Relaxed surfaces of SiV7Nd8O32 (I222)

Miller indices refer to the conventional cell with roughly a = 10.4 Å, b = 20.8 Å, c = 6.4 Å. A slab's termination, or an adsorbate's site, needn't be the most stable one. Unless it was free, the lattice is the bulk crystal's, which may come from another functional.

A (120) slab with H added as an adsorbate (1 H, 16 Nd, 64 O, 2 Si and 14 V atoms, net moment 1 μB), relaxed in r2SCAN with the first 40 atoms held:
97
Lattice="6.4266 0 0 0 29.3809 0 0 0 21.8602" pbc="T T F"
O 0.449 18.383 6.465
O 0.482 3.644 6.6
O 1.129 7.303 6.601
O 0.486 11.001 6.569
O 1.113 14.679 6.562
O 1.114 22.094 6.573
O 0.481 25.744 6.575
O 0.985 0.008 6.715
O 2.701 17.061 7.614
O 2.701 19.701 7.618
O 2.729 2.305 7.714
O 2.741 4.946 7.74
O 5.309 8.636 7.736
O 2.733 9.689 7.726
O 2.731 12.328 7.711
O 5.303 13.376 7.726
O 5.293 16.011 7.695
V 1.577 18.381 7.669
O 5.293 20.751 7.696
O 2.74 24.434 7.707
O 2.73 27.076 7.695
V 1.613 3.639 7.807
O 5.314 5.998 7.771
V 0.007 7.319 7.816
V 1.61 11.009 7.783
V 6.421 14.697 7.777
Nd 4.806 18.381 7.837
V 6.423 22.064 7.79
O 5.308 23.387 7.754
V 1.613 25.742 7.781
Nd 4.87 3.614 7.944
Nd 3.192 7.321 7.93
Nd 4.853 11.007 7.9
Nd 3.179 14.699 7.891
Nd 3.182 22.062 7.902
Nd 4.87 25.769 7.918
O 5.377 28.11 7.944
O 5.374 1.273 7.959
Nd 3.212 -0.001 8.064
Si 6.373 0.002 8.052
O 0.5 18.379 9.045
O 0.563 3.659 9.199
O 1.082 7.335 9.195
O 0.54 11.016 9.164
O 1.074 14.719 9.155
O 1.08 22.042 9.166
O 0.566 25.714 9.174
O 1.04 29.376 9.261
O 4.248 18.336 10.119
O 4.285 3.653 10.212
O 3.753 7.353 10.205
O 4.298 11.035 10.174
O 3.781 14.713 10.166
O 3.785 22.051 10.182
O 4.294 25.714 10.188
O 3.721 29.371 10.31
Nd 0.013 18.361 11.281
Si 3.151 18.384 11.322
Nd 6.409 11.055 11.438
Nd 1.667 14.774 11.424
O 2.147 17.114 11.436
O 2.128 19.646 11.401
Nd 1.658 21.975 11.424
Nd 6.392 3.674 11.477
Nd 1.64 7.367 11.468
Nd 6.399 25.691 11.453
Nd 1.593 29.371 11.527
V 3.207 3.673 11.591
O 2.09 4.994 11.643
V 4.824 7.362 11.586
O 5.947 8.68 11.642
O 2.096 9.736 11.635
V 3.223 11.053 11.554
O 2.109 12.375 11.599
O 5.962 13.421 11.628
V 4.836 14.731 11.556
O 5.957 16.058 11.643
O 5.962 20.692 11.629
V 4.834 22.005 11.573
O 2.103 24.36 11.611
V 3.213 25.686 11.567
O 2.078 2.358 11.674
O 5.946 6.041 11.659
O 5.946 23.323 11.679
O 2.081 26.998 11.657
O 5.917 28.048 11.745
V 4.791 29.368 11.695
O 5.913 1.308 11.752
O 4.219 18.48 12.638
O 4.327 3.69 12.807
O 3.7 7.369 12.8
O 4.346 11.068 12.769
O 3.709 14.735 12.767
O 3.703 21.922 12.79
O 4.332 25.663 12.784
O 3.663 29.365 12.9
H 4.034 19.231 13.211

A (120) slab (16 Nd, 64 O, 2 Si and 14 V atoms, net moment 2 μB), relaxed in r2SCAN with the first 40 atoms held:
96
Lattice="6.4266 0 0 0 29.3809 0 0 0 21.8602" pbc="T T F"
O 0.449 18.383 6.465
O 0.482 3.644 6.6
O 1.129 7.303 6.601
O 0.486 11.001 6.569
O 1.113 14.679 6.562
O 1.114 22.094 6.573
O 0.481 25.744 6.575
O 0.985 0.008 6.715
O 2.701 17.061 7.614
O 2.701 19.701 7.618
O 2.729 2.305 7.714
O 2.741 4.946 7.74
O 5.309 8.636 7.736
O 2.733 9.689 7.726
O 2.731 12.328 7.711
O 5.303 13.376 7.726
O 5.293 16.011 7.695
V 1.577 18.381 7.669
O 5.293 20.751 7.696
O 2.74 24.434 7.707
O 2.73 27.076 7.695
V 1.613 3.639 7.807
O 5.314 5.998 7.771
V 0.007 7.319 7.816
V 1.61 11.009 7.783
V 6.421 14.697 7.777
Nd 4.806 18.381 7.837
V 6.423 22.064 7.79
O 5.308 23.387 7.754
V 1.613 25.742 7.781
Nd 4.87 3.614 7.944
Nd 3.192 7.321 7.93
Nd 4.853 11.007 7.9
Nd 3.179 14.699 7.891
Nd 3.182 22.062 7.902
Nd 4.87 25.769 7.918
O 5.377 28.11 7.944
O 5.374 1.273 7.959
Nd 3.212 -0.001 8.064
Si 6.373 0.002 8.052
O 0.507 18.378 9.054
O 0.563 3.659 9.199
O 1.082 7.335 9.195
O 0.54 11.016 9.164
O 1.073 14.716 9.157
O 1.077 22.033 9.168
O 0.565 25.716 9.173
O 1.04 29.377 9.261
O 4.253 18.371 10.103
O 4.285 3.652 10.211
O 3.752 7.35 10.205
O 4.296 11.031 10.174
O 3.778 14.708 10.169
O 3.778 22.031 10.179
O 4.291 25.716 10.185
O 3.72 29.37 10.31
Si 3.159 18.366 11.311
Nd 6.425 18.367 11.3
Nd 6.406 11.045 11.438
Nd 1.658 14.753 11.424
O 2.161 17.094 11.409
O 2.162 19.638 11.417
Nd 1.657 21.978 11.435
Nd 6.392 3.668 11.477
Nd 1.639 7.359 11.468
Nd 6.396 25.687 11.451
Nd 1.592 29.366 11.527
V 3.207 3.67 11.591
O 2.088 4.99 11.643
V 4.823 7.358 11.586
O 5.947 8.677 11.642
O 2.096 9.73 11.633
V 3.221 11.047 11.553
O 2.102 12.368 11.597
O 5.955 13.419 11.628
V 4.827 14.727 11.56
V 4.826 22.007 11.571
O 5.953 23.314 11.643
O 2.096 24.361 11.598
V 3.21 25.684 11.563
O 2.079 2.355 11.673
O 5.944 6.038 11.658
O 5.944 16.061 11.653
O 5.944 20.672 11.659
O 2.08 26.997 11.658
O 5.915 28.046 11.744
V 4.791 29.366 11.694
O 5.914 1.305 11.751
O 4.2 18.362 12.648
O 4.326 3.687 12.807
O 3.699 7.365 12.8
O 4.342 11.063 12.768
O 3.697 14.722 12.767
O 3.696 22.008 12.778
O 4.328 25.654 12.78
O 3.663 29.363 12.9
